Relaxed structures: Fm-3m Li2S(111) on Fdd2 Au2O3(010)

6 cells of Li2S(111) on 4 of Au2O3(010), with [10-1] along [001]; the film is strained by +1.4% and −3.9% in the plane and +0.7% along its normal. The learned potential PET-MAD placed the film on the substrate, for up to three pairs of terminations. DFT then relaxed up to 6 Å on each side of the interface, with the rest of the substrate held and the rest of the film rigid, and the same atoms of each slab alone.

The interface (56 Au, 72 Li, 84 O and 36 S atoms), relaxed in r2SCAN+rVV10:
248
Lattice="3.8468 0 0 0 21.0839 0 0 0 56" pbc="T T F"
O 3.016 2.662 7.535
O 1.093 7.933 7.535
O 3.016 13.204 7.535
O 1.093 18.475 7.535
Au 0.563 1.391 8.05
Au 2.486 6.662 8.05
Au 0.563 11.933 8.05
Au 2.486 17.204 8.05
O 3.843 5.267 8.316
O 1.919 10.538 8.316
O 3.843 15.809 8.316
O 1.919 21.08 8.316
Au 2.688 3.848 9.054
Au 0.764 9.119 9.054
Au 2.688 14.39 9.054
Au 0.764 19.66 9.054
O 1.327 2.453 9.676
O 3.25 7.724 9.676
O 1.327 12.995 9.676
O 3.25 18.266 9.676
O 2.38 5.088 10.69
O 0.456 10.359 10.69
O 2.38 15.63 10.69
O 0.456 20.901 10.69
Au 1.875 1.235 11.174
Au 3.799 6.506 11.174
Au 1.875 11.777 11.174
Au 3.799 17.048 11.174
O 3.131 2.629 11.762
O 1.208 7.9 11.762
O 3.131 13.171 11.762
O 1.208 18.442 11.762
Au 1.897 4.037 12.335
Au 3.821 9.308 12.335
Au 1.897 14.579 12.335
Au 3.821 19.85 12.335
O 2.405 0.192 12.81
O 0.482 5.463 12.81
O 2.405 10.734 12.81
O 0.482 16.005 12.81
O 1.444 2.827 13.909
O 3.367 8.098 13.909
O 1.444 13.369 13.909
O 3.367 18.64 13.909
Au 2.864 1.401 14.38
Au 0.94 6.672 14.38
Au 2.864 11.943 14.38
Au 0.94 17.214 14.38
O 0.26 0 14.968
O 2.184 5.271 14.968
O 0.26 10.542 14.968
O 2.184 15.813 14.968
Au 0.94 3.87 15.555
Au 2.864 9.141 15.555
Au 0.94 14.412 15.555
Au 2.864 19.683 15.555
O 3.367 2.444 16.026
O 1.444 7.715 16.026
O 3.367 12.986 16.026
O 1.444 18.257 16.026
O 0.482 5.079 17.125
O 2.405 10.35 17.125
O 0.482 15.621 17.125
O 2.405 20.892 17.125
Au 3.825 1.234 17.595
Au 1.902 6.505 17.595
Au 3.825 11.776 17.595
Au 1.902 17.047 17.595
O 1.222 2.635 18.183
O 3.146 7.906 18.183
O 1.222 13.177 18.183
O 3.146 18.448 18.183
Au 3.825 4.037 18.771
Au 1.902 9.307 18.771
Au 3.825 14.579 18.771
Au 1.902 19.849 18.771
O 0.482 0.192 19.241
O 2.405 5.463 19.241
O 0.482 10.734 19.241
O 2.405 16.005 19.241
O 3.367 2.827 20.34
O 1.444 8.098 20.34
O 3.367 13.369 20.34
O 1.444 18.64 20.34
Au 0.94 1.401 20.811
Au 2.864 6.672 20.811
Au 0.94 11.943 20.811
Au 2.864 17.214 20.811
O 2.184 0 21.398
O 0.26 5.271 21.398
O 2.184 10.542 21.398
O 0.26 15.813 21.398
Au 2.864 3.87 21.986
Au 0.94 9.141 21.986
Au 2.864 14.412 21.986
Au 0.94 19.683 21.986
O 1.444 2.444 22.457
O 3.367 7.715 22.457
O 1.444 12.986 22.457
O 3.367 18.257 22.457
O 2.405 5.079 23.555
O 0.482 10.35 23.555
O 2.405 15.621 23.555
O 0.482 20.892 23.555
Au 1.9 1.232 24.011
Au 3.814 6.503 24.032
Au 1.893 11.774 24.007
Au 3.837 17.05 24.043
O 3.118 2.645 24.599
O 1.206 7.898 24.619
O 3.139 13.174 24.576
O 1.245 18.441 24.627
Au 1.871 4.039 25.182
Au 3.807 9.293 25.187
Au 1.917 14.581 25.176
Au 0.018 19.847 25.211
O 2.411 0.183 25.641
O 2.378 10.721 25.637
O 0.458 5.453 25.681
O 0.535 16.017 25.704
O 1.366 2.843 26.705
O 3.332 8.073 26.738
O 1.458 13.385 26.694
O 3.515 18.649 26.816
Au 2.788 1.415 27.2
Au 2.869 11.945 27.168
Au 0.886 6.651 27.273
Au 1.079 17.181 27.291
O 0.212 0.055 27.844
O 0.195 10.49 27.795
O 2.082 5.237 28.007
O 2.276 15.746 27.986
Au 2.749 9.115 28.417
Au 0.822 3.765 28.476
Au 1.02 14.284 28.492
Au 2.886 19.673 28.474
O 3.499 12.878 28.822
O 3.314 2.356 28.873
O 1.436 7.654 28.9
O 1.719 18.111 28.925
Li 0.488 11.325 29.437
Li 0.403 0.841 29.52
Li 2.979 16.565 29.58
Li 2.329 6.013 29.74
S 2.335 10.397 30.39
Li 2.547 2.805 30.539
Li 0.664 8.236 30.507
Li 2.782 13.209 30.513
S 2.248 20.885 30.505
Li 1.651 18.561 30.67
S 0.616 4.188 30.776
S 0.884 14.599 30.816
S 2.576 7.225 31.733
S 3.606 17.741 31.658
Li 0.046 20.001 32.031
Li 1.709 16.459 32.198
Li 0.608 6.061 32.251
Li 2.363 9.306 32.38
Li 0.262 3.59 33.796
Li 2.163 14.149 33.871
Li 0.122 17.717 33.922
Li 2.155 0.245 33.976
Li 2.283 7.11 33.995
Li 0.273 10.818 34.049
S 0.238 20.107 34.636
S 2.182 2.49 34.691
S 2.184 9.57 34.708
S 0.241 13.028 34.721
S 2.096 16.494 34.742
S 0.321 5.961 34.77
Li 0.249 1.296 35.558
Li 2.172 4.81 35.558
Li 0.249 8.324 35.558
Li 2.172 11.838 35.558
Li 0.249 15.352 35.558
Li 2.172 18.866 35.558
Li 2.174 2.5 37.184
Li 0.25 6.014 37.184
Li 2.174 9.528 37.184
Li 0.25 13.042 37.184
Li 2.174 16.556 37.184
Li 0.25 20.07 37.184
S 0.25 1.312 38.017
S 2.173 4.827 38.017
S 0.25 8.341 38.017
S 2.173 11.854 38.017
S 0.25 15.368 38.017
S 2.173 18.882 38.017
Li 2.172 0.125 38.849
Li 0.249 3.639 38.849
Li 2.172 7.153 38.849
Li 0.249 10.667 38.849
Li 2.172 14.181 38.849
Li 0.249 17.695 38.849
Li 0.25 1.329 40.475
Li 2.174 4.843 40.475
Li 0.25 8.357 40.475
Li 2.174 11.871 40.475
Li 0.25 15.385 40.475
Li 2.174 18.899 40.475
S 2.173 0.141 41.308
S 0.25 3.655 41.308
S 2.173 7.169 41.308
S 0.25 10.683 41.308
S 2.173 14.197 41.308
S 0.25 17.711 41.308
Li 2.172 2.467 42.139
Li 0.249 5.981 42.139
Li 2.172 9.495 42.139
Li 0.249 13.009 42.139
Li 2.172 16.523 42.139
Li 0.249 20.037 42.139
Li 2.174 0.158 43.765
Li 0.25 3.672 43.765
Li 2.174 7.186 43.765
Li 0.25 10.7 43.765
Li 2.174 14.214 43.765
Li 0.25 17.728 43.765
S 2.172 2.48 44.581
S 0.248 5.994 44.581
S 2.172 9.508 44.581
S 0.248 13.022 44.581
S 2.172 16.536 44.581
S 0.248 20.05 44.581
Li 0.247 1.293 45.422
Li 2.17 4.807 45.422
Li 0.247 8.321 45.422
Li 2.17 11.835 45.422
Li 0.247 15.348 45.422
Li 2.17 18.863 45.422
Li 2.178 2.488 47.025
Li 0.254 6.002 47.025
Li 2.178 9.516 47.025
Li 0.254 13.03 47.025
Li 2.178 16.544 47.025
Li 0.254 20.058 47.025
S 0.25 1.314 47.895
S 2.174 4.828 47.895
S 0.25 8.342 47.895
S 2.174 11.856 47.895
S 0.25 15.37 47.895
S 2.174 18.884 47.895
Li 2.172 0.128 48.582
Li 0.249 3.642 48.582
Li 2.172 7.156 48.582
Li 0.249 10.67 48.582
Li 2.172 14.184 48.582
Li 0.249 17.698 48.582

The strained slab of Fm-3m Li2S(111) alone (72 Li and 36 S atoms), relaxed in r2SCAN+rVV10:
108
Lattice="3.8468 0 0 0 21.0839 0 0 0 32" pbc="T T F"
Li 0.258 1.322 7.086
Li 2.182 4.835 7.086
Li 0.258 8.349 7.085
Li 2.18 11.862 7.085
Li 0.259 15.378 7.086
Li 2.182 18.892 7.086
S 2.183 0.136 7.769
S 0.26 3.651 7.769
S 2.182 7.164 7.77
S 0.257 10.675 7.769
S 2.183 14.191 7.769
S 0.26 17.705 7.769
Li 2.183 2.475 8.632
Li 0.259 5.989 8.632
Li 2.182 9.498 8.627
Li 0.259 13.014 8.629
Li 2.184 16.531 8.63
Li 0.259 20.044 8.631
Li 2.182 0.159 10.235
Li 0.258 3.673 10.234
Li 2.182 7.187 10.236
Li 0.26 10.701 10.235
Li 2.182 14.215 10.234
Li 0.259 17.728 10.234
S 2.182 2.482 11.076
S 0.259 5.995 11.076
S 2.183 9.51 11.076
S 0.259 13.024 11.076
S 2.183 16.538 11.076
S 0.259 20.051 11.076
Li 0.258 1.288 11.89
Li 2.182 4.802 11.89
Li 0.258 8.316 11.89
Li 2.182 11.83 11.89
Li 0.258 15.344 11.89
Li 2.182 18.858 11.89
Li 2.183 2.493 13.516
Li 0.26 6.007 13.516
Li 2.183 9.521 13.516
Li 0.26 13.035 13.516
Li 2.183 16.549 13.516
Li 0.26 20.063 13.516
S 0.26 1.305 14.349
S 2.183 4.819 14.349
S 0.26 8.333 14.349
S 2.183 11.847 14.349
S 0.26 15.361 14.349
S 2.183 18.875 14.349
Li 2.182 0.117 15.181
Li 0.258 3.631 15.181
Li 2.182 7.145 15.181
Li 0.258 10.659 15.181
Li 2.182 14.173 15.181
Li 0.258 17.687 15.181
Li 0.26 1.321 16.807
Li 2.183 4.835 16.807
Li 0.26 8.349 16.807
Li 2.183 11.863 16.807
Li 0.26 15.377 16.807
Li 2.183 18.891 16.807
S 2.183 0.134 17.64
S 0.26 3.648 17.64
S 2.183 7.162 17.64
S 0.26 10.675 17.64
S 2.183 14.19 17.64
S 0.26 17.703 17.64
Li 2.182 2.46 18.472
Li 0.258 5.974 18.472
Li 2.182 9.488 18.472
Li 0.258 13.002 18.472
Li 2.182 16.516 18.472
Li 0.258 20.03 18.472
Li 2.183 0.15 20.098
Li 0.26 3.664 20.098
Li 2.183 7.178 20.098
Li 0.26 10.692 20.098
Li 2.183 14.206 20.098
Li 0.26 17.72 20.098
S 2.181 2.473 20.913
S 0.258 5.987 20.913
S 2.181 9.501 20.913
S 0.258 13.015 20.913
S 2.181 16.529 20.913
S 0.258 20.043 20.913
Li 0.256 1.285 21.755
Li 2.18 4.799 21.755
Li 0.256 8.313 21.755
Li 2.18 11.827 21.755
Li 0.256 15.341 21.755
Li 2.18 18.855 21.755
Li 2.187 2.48 23.358
Li 0.264 5.994 23.358
Li 2.187 9.508 23.358
Li 0.264 13.022 23.358
Li 2.187 16.536 23.358
Li 0.264 20.05 23.358
S 0.26 1.306 24.227
S 2.183 4.82 24.227
S 0.26 8.334 24.227
S 2.183 11.848 24.227
S 0.26 15.362 24.227
S 2.183 18.876 24.227
Li 2.182 0.12 24.915
Li 0.258 3.634 24.915
Li 2.182 7.148 24.915
Li 0.258 10.662 24.915
Li 2.182 14.176 24.915
Li 0.258 17.69 24.915
